Relaxed structures from a DFT study of Ag at the coincidence interface of Cu(111) with β-Si3N4(0001)

They can include metastable forms and reference structures, such as a clean host or a free molecule. Learned potentials proposed many of the starting structures, and made any amorphous part.

A periodic cell (AgCu59N32Si24), relaxed in r2SCAN with the first 23 atoms held:
116
Lattice="7.5849 0 0 -3.7924 6.5687 0 0 0 25.8632" pbc="T T T"
N 2.398 0.211 22.353
N 6.218 1.977 22.353
Si 0.215 2.674 22.405
N 0.006 4.386 22.438
N 2.779 4.402 22.353
Si -1.581 5.061 22.405
Si 1.384 5.423 22.405
Si 2.376 1.151 23.797
Si 5.415 1.488 23.797
N 1.024 2.183 23.835
N 3.799 2.197 23.798
Si 3.604 3.951 23.797
N -2.411 4.607 23.835
N 1.406 6.37 23.835
Cu 0.073 2.855 25.473
Cu -1.353 5.094 25.473
Cu 1.299 5.21 25.473
Cu 3.699 0.677 25.832
Cu 5.165 2.87 25.832
Cu 2.532 3.043 25.832
Cu 1.276 0.68 25.851
Cu 6.373 0.77 25.851
Cu 3.747 5.14 25.851
Cu -0.006 4.392 1.667
Cu 5.041 0.003 1.947
Cu 1.253 2.218 1.944
Cu -2.521 4.388 1.947
Cu -0.005 0.013 2.005
Cu -1.229 2.221 1.969
Cu 3.786 2.204 1.981
Cu 2.483 4.42 1.962
Cu -1.274 6.537 1.967
Cu -0.015 1.489 4.024
Cu 2.503 1.476 4.01
Cu 5.046 1.479 4.01
Cu -1.267 3.684 3.98
Cu 1.223 3.68 3.977
Cu 3.768 3.678 4.009
Cu -0.017 5.838 3.981
Cu -2.544 5.852 4.025
Cu 2.498 5.861 4.022
Cu 1.226 0.761 6.07
Cu 3.763 0.751 6.056
Cu 6.29 0.758 6.072
Cu -0.032 2.953 6.077
Cu 2.488 2.951 6.063
Cu 5.03 2.951 6.056
Cu -1.292 5.135 6.068
Cu 1.228 5.133 6.076
Cu 3.755 5.141 6.068
Cu 5.021 0.039 8.122
Cu 7.537 0.035 8.133
Cu 2.467 0.051 8.12
Cu 1.22 2.219 8.135
Cu 3.749 2.222 8.114
Cu 6.272 2.213 8.141
Cu -0.054 4.417 8.13
Cu 4.995 4.423 8.105
Cu 2.491 4.413 8.153
Cu -1.382 3.709 10.133
Cu -0.083 5.923 10.125
Cu -0.082 1.467 10.222
Cu 2.516 1.495 10.215
Cu 4.992 1.491 10.222
Cu 3.784 3.664 10.216
Cu -2.568 5.885 10.21
Cu 2.493 5.896 10.22
Ag 1.152 3.705 10.412
Cu 1.192 0.886 12.235
Cu 3.954 5.124 12.242
Cu 3.8 0.62 12.251
Cu 6.246 0.607 12.254
Cu 5.176 2.985 12.252
Cu 2.594 2.899 12.364
N 0.023 4.379 13.488
N 2.433 0.147 13.648
Si 0.294 2.65 13.618
Si -1.617 4.998 13.613
Si 1.378 5.487 13.616
N 6.257 2.035 13.657
N 2.735 4.407 13.666
N 3.803 2.193 14.983
Si 2.427 1.136 15.075
Si 5.404 1.527 15.075
N 1.041 2.172 15.124
Si 3.591 3.916 15.084
N -2.403 4.591 15.123
N 1.409 6.377 15.122
N 0.017 4.382 16.521
N 2.407 0.219 16.553
N 6.212 1.968 16.553
Si 0.211 2.666 16.558
N 2.8 4.395 16.556
Si -1.568 5.067 16.559
Si 1.401 5.414 16.558
Si 2.417 1.164 18.003
Si 5.388 1.508 18.003
N 1.014 2.177 18.015
N 3.803 2.195 17.988
Si 3.607 3.91 18.007
N -2.398 4.616 18.015
N 1.419 6.356 18.014
N 2.395 0.222 19.459
N 6.213 1.963 19.459
Si 0.209 2.67 19.471
N 0.01 4.384 19.471
N 2.798 4.401 19.459
Si -1.574 5.069 19.473
Si 1.395 5.415 19.471
Si 2.41 1.169 20.91
Si 5.384 1.506 20.909
N 1.012 2.184 20.925
N 3.8 2.196 20.93
Si 3.606 3.913 20.911
N -2.4 4.616 20.925
N 1.412 6.355 20.924

A periodic cell (AgCu59N32Si24), relaxed in r2SCAN with the first 23 atoms held:
116
Lattice="7.5849 0 0 -3.7924 6.5687 0 0 0 25.8632" pbc="T T T"
N 2.398 0.211 22.353
N 6.218 1.977 22.353
Si 0.215 2.674 22.405
N 0.006 4.386 22.438
N 2.779 4.402 22.353
Si -1.581 5.061 22.405
Si 1.384 5.423 22.405
Si 2.376 1.151 23.797
Si 5.415 1.488 23.797
N 1.024 2.183 23.835
N 3.799 2.197 23.798
Si 3.604 3.951 23.797
N -2.411 4.607 23.835
N 1.406 6.37 23.835
Cu 0.073 2.855 25.473
Cu -1.353 5.094 25.473
Cu 1.299 5.21 25.473
Cu 3.699 0.677 25.832
Cu 5.165 2.87 25.832
Cu 2.532 3.043 25.832
Cu 1.276 0.68 25.851
Cu 6.373 0.77 25.851
Cu 3.747 5.14 25.851
Cu -0.005 4.376 1.666
Cu 1.253 2.202 1.94
Cu -2.521 4.372 1.946
Cu 1.25 6.554 1.943
Cu -1.229 2.206 1.969
Cu 3.787 2.187 1.978
Cu 2.485 4.405 1.962
Cu -1.274 6.516 1.958
Cu 3.788 6.568 2.005
Cu 2.501 1.441 3.998
Cu 5.046 1.448 4.007
Cu -0.014 1.459 4.021
Cu 1.223 3.649 3.968
Cu 3.77 3.648 4.005
Cu -1.269 3.653 3.981
Cu -2.543 5.82 4.02
Cu -0.017 5.805 3.971
Cu 2.501 5.831 4.02
Cu 3.759 0.706 6.039
Cu 2.488 2.902 6.04
Cu 1.228 0.711 6.06
Cu 6.292 0.714 6.071
Cu -0.033 2.91 6.07
Cu 5.032 2.909 6.058
Cu -1.29 5.09 6.071
Cu 1.227 5.088 6.062
Cu 3.762 5.095 6.068
Cu 1.219 2.153 8.108
Cu 3.749 2.165 8.097
Cu 6.274 2.158 8.145
Cu 2.493 4.331 8.111
Cu -0.042 4.359 8.131
Cu 5.007 4.367 8.126
Cu 3.753 6.549 8.127
Cu -1.324 6.562 8.122
Cu 1.206 6.561 8.093
Cu -0.121 5.816 10.143
Cu -0.043 1.465 10.233
Cu 2.495 1.467 10.202
Cu 4.978 1.466 10.217
Cu -1.31 3.638 10.158
Cu 1.162 3.555 10.157
Cu 3.796 3.58 10.211
Cu -2.536 5.828 10.234
Ag 2.416 5.76 10.316
Cu 3.795 0.645 12.24
Cu 1.196 0.884 12.249
Cu 2.443 2.998 12.24
Cu 6.265 0.669 12.321
Cu 5.145 2.974 12.259
Cu 3.997 5.115 12.29
N 0.02 4.409 13.496
Si 0.295 2.682 13.625
Si -1.614 5.029 13.624
Si 1.379 5.509 13.623
N 2.445 0.176 13.654
N 6.253 2.083 13.684
N 2.721 4.407 13.658
N 3.806 2.211 14.999
Si 2.429 1.16 15.08
Si 5.403 1.548 15.092
N 1.043 2.194 15.128
Si 3.585 3.928 15.081
N -2.411 4.616 15.126
N 1.415 6.396 15.129
N 0.013 4.398 16.525
N 2.406 0.236 16.555
N 6.214 1.984 16.565
Si 0.212 2.683 16.564
N 2.797 4.407 16.556
Si -1.572 5.084 16.562
Si 1.4 5.427 16.562
Si 2.418 1.175 18.007
Si 5.388 1.519 18.011
N 1.016 2.19 18.019
N 3.804 2.205 17.994
Si 3.605 3.92 18.006
N -2.401 4.628 18.016
N 1.419 6.366 18.019
N 2.395 0.229 19.46
N 6.215 1.97 19.465
Si 0.209 2.677 19.475
N 0.009 4.391 19.473
N 2.797 4.407 19.46
Si -1.575 5.076 19.473
Si 1.394 5.421 19.473
Si 2.411 1.172 20.911
Si 5.383 1.508 20.911
N 1.013 2.188 20.927
N 3.8 2.199 20.932
Si 3.606 3.916 20.91
N -2.401 4.62 20.925
N 1.411 6.359 20.927

A periodic cell (AgCu59N32Si24), relaxed in r2SCAN with the first 23 atoms held:
116
Lattice="7.5849 0 0 -3.7924 6.5687 0 0 0 25.8632" pbc="T T T"
N 2.398 0.211 22.353
N 6.218 1.977 22.353
Si 0.215 2.674 22.405
N 0.006 4.386 22.438
N 2.779 4.402 22.353
Si -1.581 5.061 22.405
Si 1.384 5.423 22.405
Si 2.376 1.151 23.797
Si 5.415 1.488 23.797
N 1.024 2.183 23.835
N 3.799 2.197 23.798
Si 3.604 3.951 23.797
N -2.411 4.607 23.835
N 1.406 6.37 23.835
Cu 0.073 2.855 25.473
Cu -1.353 5.094 25.473
Cu 1.299 5.21 25.473
Cu 3.699 0.677 25.832
Cu 5.165 2.87 25.832
Cu 2.532 3.043 25.832
Cu 1.276 0.68 25.851
Cu 6.373 0.77 25.851
Cu 3.747 5.14 25.851
Cu 0.012 4.376 1.664
Cu 1.273 2.2 1.942
Cu -2.504 4.373 1.939
Cu 1.266 6.554 1.939
Cu -1.21 2.206 1.961
Cu 3.805 2.187 1.977
Cu 2.503 4.404 1.962
Cu -1.258 6.517 1.956
Cu -3.782 6.568 2.001
Cu 2.535 1.442 3.999
Cu 5.08 1.447 4.002
Cu 0.018 1.458 4.016
Cu 1.257 3.649 3.966
Cu 3.803 3.649 4
Cu -1.236 3.654 3.964
Cu -2.512 5.823 4.01
Cu 0.016 5.807 3.963
Cu 2.532 5.833 4.015
Cu 3.811 0.704 6.041
Cu 2.535 2.907 6.039
Cu 5.079 2.907 6.043
Cu -1.244 5.091 6.044
Cu 1.275 0.709 6.059
Cu 6.341 0.713 6.07
Cu 0.012 2.908 6.053
Cu 1.275 5.091 6.052
Cu 3.809 5.101 6.057
Cu 1.273 2.154 8.09
Cu 3.807 2.165 8.084
Cu 6.331 2.155 8.133
Cu -2.512 4.367 8.09
Cu 0.009 4.361 8.089
Cu 2.56 4.369 8.107
Cu -3.775 6.548 8.149
Cu -1.257 6.546 8.11
Cu 1.289 6.551 8.112
Cu 2.541 1.413 10.137
Cu -1.236 3.636 10.126
Cu 1.257 3.633 10.061
Cu 3.853 3.624 10.14
Cu 0.027 5.796 10.125
Cu 5.038 1.43 10.203
Cu 0.003 1.459 10.233
Cu -2.49 5.803 10.215
Cu 2.535 5.8 10.225
Cu 3.798 0.527 12.219
Cu 6.234 0.589 12.235
Cu 1.147 0.763 12.246
Ag 2.446 2.913 12.219
Cu 5.205 2.98 12.209
Cu 3.963 5.095 12.239
N -0.002 4.369 13.518
Si 0.242 2.636 13.631
Si -1.637 4.999 13.628
Si 1.328 5.51 13.648
N 2.43 0.146 13.656
N 6.217 2.017 13.65
N 2.742 4.533 13.708
N 3.768 2.227 14.985
Si 2.412 1.147 15.076
Si 5.363 1.548 15.084
N 1.014 2.17 15.122
Si 3.57 3.951 15.096
N -2.412 4.591 15.138
N 1.343 6.405 15.148
N 0.003 4.388 16.535
N 2.39 0.229 16.556
N 6.191 1.98 16.555
Si 0.193 2.673 16.562
N 2.783 4.42 16.57
Si -1.579 5.075 16.567
Si 1.377 5.43 16.573
Si 2.405 1.172 18.006
Si 5.373 1.521 18.009
N 1 2.182 18.016
N 3.788 2.206 17.991
Si 3.594 3.923 18.012
N -2.409 4.624 18.021
N 1.402 6.369 18.028
N 2.388 0.228 19.46
N 6.205 1.971 19.462
Si 0.201 2.676 19.474
N 0.003 4.39 19.476
N 2.789 4.408 19.466
Si -1.581 5.074 19.475
Si 1.386 5.422 19.479
Si 2.407 1.171 20.911
Si 5.38 1.51 20.912
N 1.008 2.186 20.925
N 3.796 2.199 20.932
Si 3.603 3.916 20.912
N -2.404 4.619 20.927
N 1.407 6.36 20.93

A periodic cell (AgCu59N32Si24), relaxed in r2SCAN with the first 23 atoms held:
116
Lattice="7.5849 0 0 -3.7924 6.5687 0 0 0 25.8632" pbc="T T T"
N 2.398 0.211 22.353
N 6.218 1.977 22.353
Si 0.215 2.674 22.405
N 0.006 4.386 22.438
N 2.779 4.402 22.353
Si -1.581 5.061 22.405
Si 1.384 5.423 22.405
Si 2.376 1.151 23.797
Si 5.415 1.488 23.797
N 1.024 2.183 23.835
N 3.799 2.197 23.798
Si 3.604 3.951 23.797
N -2.411 4.607 23.835
N 1.406 6.37 23.835
Cu 0.073 2.855 25.473
Cu -1.353 5.094 25.473
Cu 1.299 5.21 25.473
Cu 3.699 0.677 25.832
Cu 5.165 2.87 25.832
Cu 2.532 3.043 25.832
Cu 1.276 0.68 25.851
Cu 6.373 0.77 25.851
Cu 3.747 5.14 25.851
Cu 0.012 4.384 1.664
Cu 1.272 2.208 1.943
Cu -2.504 4.381 1.939
Cu 1.266 6.561 1.943
Cu 0.01 0.005 2.005
Cu -1.209 2.213 1.959
Cu 3.804 2.195 1.979
Cu 2.502 4.412 1.963
Cu -1.258 6.526 1.961
Cu 0.016 1.472 4.019
Cu 2.535 1.457 4.003
Cu 5.081 1.462 4.003
Cu -1.234 3.669 3.962
Cu 1.257 3.665 3.97
Cu 3.802 3.665 4.002
Cu -2.514 5.835 4.018
Cu 0.017 5.821 3.971
Cu 2.531 5.845 4.025
Cu 3.812 0.722 6.041
Cu 2.534 2.932 6.041
Cu 5.083 2.932 6.035
Cu 1.271 0.73 6.062
Cu 6.34 0.732 6.079
Cu 0.01 2.934 6.051
Cu -1.245 5.106 6.051
Cu 1.275 5.11 6.073
Cu 3.806 5.119 6.075
Cu 5.077 0.009 8.129
Cu -1.252 2.186 8.131
Cu 1.254 2.202 8.075
Cu 3.829 2.206 8.055
Cu -2.519 4.387 8.112
Cu 0.01 4.383 8.12
Cu 2.553 4.386 8.148
Cu -1.257 6.552 8.092
Cu 0.016 0.006 8.163
Cu -0.036 1.489 10.249
Ag 2.55 1.478 10.217
Cu 5.099 1.461 10.21
Cu -1.246 3.666 10.155
Cu 1.243 3.69 10.163
Cu 3.846 3.676 10.214
Cu -2.519 5.801 10.237
Cu 0.043 5.8 10.165
Cu 2.532 5.827 10.246
Cu 5.152 2.973 12.242
Cu 3.837 0.599 12.301
Cu 6.256 0.607 12.26
Cu 1.153 0.855 12.302
Cu 2.418 3.01 12.293
Cu 3.944 5.111 12.263
N -0.006 4.39 13.507
Si 0.272 2.664 13.628
Si -1.641 5.013 13.623
Si 1.348 5.499 13.632
N 2.43 0.158 13.664
N 6.236 2.042 13.66
N 2.703 4.416 13.67
N 3.788 2.204 14.993
Si 2.413 1.15 15.084
Si 5.388 1.537 15.084
N 1.024 2.182 15.131
Si 3.568 3.922 15.086
N -2.428 4.603 15.129
N 1.394 6.388 15.135
N 0 4.391 16.528
N 2.393 0.228 16.559
N 6.199 1.977 16.559
Si 0.198 2.675 16.566
N 2.783 4.4 16.561
Si -1.585 5.075 16.563
Si 1.385 5.421 16.567
Si 2.407 1.17 18.008
Si 5.378 1.515 18.009
N 1.004 2.184 18.019
N 3.793 2.2 17.994
Si 3.595 3.915 18.009
N -2.41 4.622 18.018
N 1.409 6.362 18.022
N 2.388 0.226 19.461
N 6.207 1.967 19.462
Si 0.202 2.674 19.475
N 0.003 4.388 19.474
N 2.79 4.404 19.463
Si -1.581 5.072 19.474
Si 1.388 5.418 19.476
Si 2.407 1.171 20.911
Si 5.38 1.508 20.912
N 1.009 2.186 20.926
N 3.797 2.197 20.932
Si 3.603 3.914 20.911
N -2.403 4.617 20.926
N 1.408 6.358 20.928

A periodic cell (AgCu59N32Si24), relaxed in r2SCAN with the first 23 atoms held:
116
Lattice="7.5849 0 0 -3.7924 6.5687 0 0 0 25.8632" pbc="T T T"
N 2.398 0.211 22.353
N 6.218 1.977 22.353
Si 0.215 2.674 22.405
N 0.006 4.386 22.438
N 2.779 4.402 22.353
Si -1.581 5.061 22.405
Si 1.384 5.423 22.405
Si 2.376 1.151 23.797
Si 5.415 1.488 23.797
N 1.024 2.183 23.835
N 3.799 2.197 23.798
Si 3.604 3.951 23.797
N -2.411 4.607 23.835
N 1.406 6.37 23.835
Cu 0.073 2.855 25.473
Cu -1.353 5.094 25.473
Cu 1.299 5.21 25.473
Cu 3.699 0.677 25.832
Cu 5.165 2.87 25.832
Cu 2.532 3.043 25.832
Cu 1.276 0.68 25.851
Cu 6.373 0.77 25.851
Cu 3.747 5.14 25.851
Cu 0.011 4.383 1.664
Cu 1.271 2.207 1.939
Cu -2.503 4.38 1.939
Cu 1.265 6.561 1.941
Cu 0.011 0.005 2.002
Cu -1.21 2.213 1.961
Cu 3.805 2.194 1.974
Cu 2.501 4.411 1.959
Cu -1.258 6.523 1.958
Cu 0.019 1.472 4.015
Cu 2.534 1.454 3.993
Cu 5.078 1.462 3.999
Cu -1.236 3.669 3.97
Cu 1.254 3.662 3.962
Cu 3.802 3.662 3.994
Cu -2.511 5.834 4.016
Cu 0.013 5.819 3.968
Cu 2.53 5.843 4.013
Cu 3.807 0.722 6.036
Cu 2.534 2.922 6.024
Cu 5.077 2.93 6.04
Cu 1.279 0.73 6.057
Cu 6.34 0.732 6.057
Cu 0.013 2.931 6.058
Cu -1.246 5.11 6.068
Cu 1.271 5.105 6.053
Cu 3.809 5.114 6.054
Cu 0.025 0.002 8.112
Cu 2.54 0.01 8.135
Cu 5.075 0.003 8.088
Cu -1.256 2.187 8.115
Cu 1.282 2.188 8.088
Cu 3.801 2.191 8.071
Cu -2.521 4.389 8.118
Cu 0.012 4.384 8.128
Cu 2.552 4.363 8.092
Cu 5.02 1.47 10.135
Cu 1.263 3.648 10.139
Cu 2.555 5.767 10.098
Cu 0.028 1.492 10.155
Cu 2.541 1.498 10.176
Cu 3.826 3.625 10.185
Cu -1.249 3.665 10.156
Cu 0.035 5.838 10.158
Cu -2.485 5.851 10.227
Ag 6.258 0.52 12.184
Cu 3.716 0.671 12.221
Cu 1.224 0.908 12.225
Cu 2.448 3.005 12.231
Cu 5.145 2.951 12.238
Cu 4.004 5.05 12.225
N -0.007 4.397 13.502
Si 0.269 2.67 13.633
Si -1.643 5.022 13.619
N 2.42 0.168 13.66
N 6.221 2.127 13.713
N 2.709 4.403 13.655
Si 1.342 5.464 13.663
N 3.783 2.206 15.007
Si 2.409 1.155 15.083
Si 5.382 1.552 15.098
N 1.025 2.189 15.131
Si 3.569 3.924 15.083
N -2.433 4.618 15.127
N 1.396 6.394 15.134
N -0.003 4.396 16.524
N 2.391 0.232 16.558
N 6.198 1.978 16.572
Si 0.195 2.679 16.566
N 2.781 4.405 16.559
Si -1.589 5.081 16.561
Si 1.384 5.425 16.571
Si 2.406 1.173 18.008
Si 5.376 1.517 18.017
N 1.004 2.188 18.019
N 3.792 2.203 17.997
Si 3.593 3.918 18.008
N -2.412 4.625 18.017
N 1.406 6.365 18.025
N 2.387 0.227 19.461
N 6.207 1.968 19.467
Si 0.202 2.676 19.476
N 0.001 4.389 19.474
N 2.789 4.406 19.463
Si -1.583 5.074 19.473
Si 1.386 5.419 19.478
Si 2.407 1.171 20.911
Si 5.379 1.508 20.914
N 1.009 2.187 20.926
N 3.796 2.198 20.933
Si 3.602 3.915 20.911
N -2.404 4.618 20.926
N 1.406 6.359 20.929

A periodic cell (AgCu60N32Si24), relaxed in r2SCAN with the first 23 atoms held:
117
Lattice="7.5849 0 0 -3.7924 6.5687 0 0 0 25.8632" pbc="T T T"
N 2.398 0.211 22.353
N 6.218 1.977 22.353
Si 0.215 2.674 22.405
N 0.006 4.386 22.438
N 2.779 4.402 22.353
Si -1.581 5.061 22.405
Si 1.384 5.423 22.405
Si 2.376 1.151 23.797
Si 5.415 1.488 23.797
N 1.024 2.183 23.835
N 3.799 2.197 23.798
Si 3.604 3.951 23.797
N -2.411 4.607 23.835
N 1.406 6.37 23.835
Cu 0.073 2.855 25.473
Cu -1.353 5.094 25.473
Cu 1.299 5.21 25.473
Cu 3.699 0.677 25.832
Cu 5.165 2.87 25.832
Cu 2.532 3.043 25.832
Cu 1.276 0.68 25.851
Cu 6.373 0.77 25.851
Cu 3.747 5.14 25.851
Cu 0.006 4.386 1.652
Cu -1.211 2.218 1.935
Cu 1.266 2.211 1.914
Cu -2.508 4.382 1.914
Cu 2.492 4.418 1.933
Cu -1.264 6.524 1.934
Cu 1.259 6.566 1.916
Cu 0.005 0.008 1.978
Cu 3.798 2.197 1.956
Cu -1.247 3.674 3.922
Cu 1.247 3.667 3.919
Cu 0.005 5.829 3.923
Cu 0.008 1.479 3.961
Cu 2.525 1.462 3.957
Cu 5.068 1.47 3.959
Cu 3.79 3.668 3.957
Cu -2.522 5.84 3.961
Cu 2.52 5.851 3.961
Cu 1.249 0.735 5.981
Cu 3.795 0.742 5.988
Cu 6.333 0.734 5.984
Cu -0.002 2.934 5.975
Cu 2.527 2.93 5.987
Cu 5.055 2.933 5.989
Cu -1.264 5.122 5.974
Cu 1.264 5.119 5.975
Cu 3.793 5.137 5.981
Cu 2.479 0.037 8.001
Cu 5.093 0.026 7.997
Cu 1.252 2.164 7.995
Cu 6.319 2.155 8.008
Cu -0.006 4.394 7.971
Cu 2.566 4.418 8.004
Cu 5.023 4.421 7.996
Cu -0.005 0.013 8.107
Cu 3.789 2.201 8.074
Cu -1.364 3.605 9.87
Cu 1.355 3.615 9.864
Cu -0.017 5.97 9.864
Cu -0.017 1.496 10.2
Cu 2.518 1.495 10.167
Cu 5.033 1.466 10.172
Cu 3.802 3.656 10.169
Cu 2.506 5.834 10.201
Cu -2.516 5.854 10.197
Ag -0.001 4.405 11.685
Cu 3.769 0.596 12.201
Cu 6.232 0.607 12.243
Cu 1.185 0.883 12.243
Cu 2.398 3.026 12.201
Cu 5.203 2.998 12.202
Cu 3.95 5.119 12.244
N 2.409 0.169 13.675
N 6.248 2.022 13.677
Si 0.286 2.628 13.718
N 2.728 4.412 13.677
Si -1.665 5.029 13.718
Si 1.395 5.517 13.719
N 0.005 4.393 13.835
N 3.797 2.199 15.023
Si 2.435 1.137 15.111
Si 5.399 1.554 15.112
Si 3.557 3.909 15.112
N 1.043 2.153 15.194
N -2.453 4.608 15.193
N 1.425 6.409 15.194
N 2.417 0.215 16.586
N 6.206 1.998 16.587
Si 0.21 2.676 16.611
N 0.005 4.389 16.589
N 2.769 4.386 16.587
Si -1.582 5.068 16.61
Si 1.387 5.424 16.61
Si 2.418 1.163 18.029
Si 5.384 1.522 18.03
N 3.798 2.199 18.013
Si 3.591 3.91 18.029
N 1.014 2.173 18.051
N -2.418 4.622 18.05
N 1.419 6.37 18.051
N 2.397 0.22 19.478
N 6.211 1.974 19.479
Si 0.207 2.675 19.495
N 0.005 4.388 19.494
N 2.785 4.4 19.479
Si -1.579 5.069 19.495
Si 1.388 5.419 19.495
Si 2.411 1.171 20.919
Si 5.38 1.51 20.92
N 1.015 2.184 20.937
N 3.798 2.197 20.939
Si 3.603 3.911 20.919
N -2.406 4.614 20.937
N 1.408 6.362 20.938

A periodic cell (Cu60N32Si24), relaxed in r2SCAN with the first 23 atoms held:
116
Lattice="7.5849 0 0 -3.7924 6.5687 0 0 0 25.8632" pbc="T T T"
N 2.398 0.211 22.353
N 6.218 1.977 22.353
Si 0.215 2.674 22.405
N 0.006 4.386 22.438
N 2.779 4.402 22.353
Si -1.581 5.061 22.405
Si 1.384 5.423 22.405
Si 2.376 1.151 23.797
Si 5.415 1.488 23.797
N 1.024 2.183 23.835
N 3.799 2.197 23.798
Si 3.604 3.951 23.797
N -2.411 4.607 23.835
N 1.406 6.37 23.835
Cu 0.073 2.855 25.473
Cu -1.353 5.094 25.473
Cu 1.299 5.21 25.473
Cu 3.699 0.677 25.832
Cu 5.165 2.87 25.832
Cu 2.532 3.043 25.832
Cu 1.276 0.68 25.851
Cu 6.373 0.77 25.851
Cu 3.747 5.14 25.851
Cu 0.006 4.386 1.67
Cu 0.006 0.008 2.011
Cu -1.216 2.215 1.972
Cu 1.266 2.21 1.95
Cu 3.799 2.197 1.987
Cu -2.509 4.383 1.95
Cu 2.498 4.413 1.97
Cu -1.262 6.53 1.97
Cu 1.26 6.564 1.952
Cu 0.008 1.476 4.035
Cu 2.525 1.462 4.02
Cu 5.069 1.467 4.02
Cu -1.246 3.673 3.987
Cu 1.246 3.668 3.984
Cu 3.792 3.667 4.019
Cu -2.522 5.841 4.034
Cu 0.005 5.826 3.988
Cu 2.522 5.849 4.034
Cu 1.261 0.739 6.089
Cu 3.795 0.732 6.069
Cu 6.325 0.74 6.091
Cu 0 2.937 6.085
Cu 2.52 2.934 6.067
Cu 5.063 2.936 6.069
Cu -1.259 5.118 6.085
Cu 1.26 5.116 6.085
Cu 3.793 5.124 6.088
Cu 5.061 0.015 8.139
Cu 1.26 2.196 8.137
Cu 3.788 2.201 8.119
Cu -2.537 4.398 8.137
Cu -0.005 4.392 8.149
Cu -0.004 0.013 8.169
Cu 2.518 0.022 8.157
Cu 6.312 2.193 8.157
Cu 2.535 4.393 8.157
Cu -0.017 1.497 10.243
Cu 2.529 1.498 10.215
Cu 5.026 1.468 10.219
Cu 3.805 3.647 10.216
Cu -1.267 3.678 10.174
Cu 1.245 3.662 10.173
Cu 0.003 5.844 10.174
Cu 2.511 5.832 10.244
Cu -2.514 5.855 10.241
Cu 3.784 0.65 12.247
Cu 6.239 0.61 12.245
Cu 1.186 0.876 12.243
Cu 2.445 2.984 12.245
Cu 5.142 2.978 12.248
Cu 3.944 5.121 12.246
N 0.002 4.392 13.482
N 2.426 0.16 13.644
N 6.243 2.041 13.646
Si 0.278 2.664 13.608
N 2.708 4.399 13.647
Si -1.634 5.013 13.606
Si 1.361 5.494 13.608
N 3.794 2.198 14.98
Si 2.416 1.148 15.069
Si 5.394 1.532 15.069
N 1.029 2.183 15.114
Si 3.573 3.917 15.069
N -2.423 4.603 15.114
N 1.401 6.382 15.114
N 2.395 0.227 16.546
N 6.203 1.972 16.547
N 0.003 4.389 16.515
N 2.788 4.397 16.547
Si 0.201 2.673 16.552
Si -1.582 5.074 16.551
Si 1.39 5.418 16.552
Si 2.409 1.169 17.998
Si 5.381 1.512 17.999
N 1.006 2.183 18.009
N 3.796 2.198 17.984
Si 3.598 3.914 17.999
N -2.407 4.622 18.009
N 1.412 6.359 18.01
N 2.389 0.226 19.455
N 6.208 1.965 19.456
Si 0.204 2.672 19.468
N 0.004 4.387 19.468
N 2.793 4.402 19.456
Si -1.58 5.072 19.468
Si 1.39 5.417 19.468
Si 2.408 1.17 20.908
Si 5.382 1.507 20.908
N 1.009 2.186 20.923
N 3.798 2.197 20.929
Si 3.603 3.914 20.908
N -2.402 4.618 20.923
N 1.409 6.356 20.924
